Relaxed crystal structures

Bi3GaS6 (Cmc21), relaxed in r2SCAN+rVV10:
{"group": "Cmc2_1", "cell": {"a": 10.984, "b": 13.597, "c": 6.538}, "sites": [["Bi", "4a", 0, 0.1019, 0], ["Bi", "8b", 0.1861, 0.3959, 0.0706], ["Ga", "4a", 0, 0.3022, 0.6146], ["S", "4a", 0, 0.2798, 0.2744], ["S", "4a", 0, 0.4553, 0.7572], ["S", "8b", 0.1608, 0.028, 0.2877], ["S", "8b", 0.1639, 0.2353, 0.7826]]}

Bi4HgSe7 (P-3m1), relaxed in r2SCAN+rVV10:
{"group": "P-3m1", "cell": {"a": 4.145, "c": 22.6}, "sites": [["Hg", "1a", 0, 0, 0], ["Se", "2d", "1/3", "2/3", 0.0692], ["Bi", "2d", "1/3", "2/3", 0.8456], ["Se", "2c", 0, 0, 0.2227], ["Se", "2d", "1/3", "2/3", 0.3458], ["Bi", "2d", "1/3", "2/3", 0.5855], ["Se", "1b", 0, 0, 0.5]]}
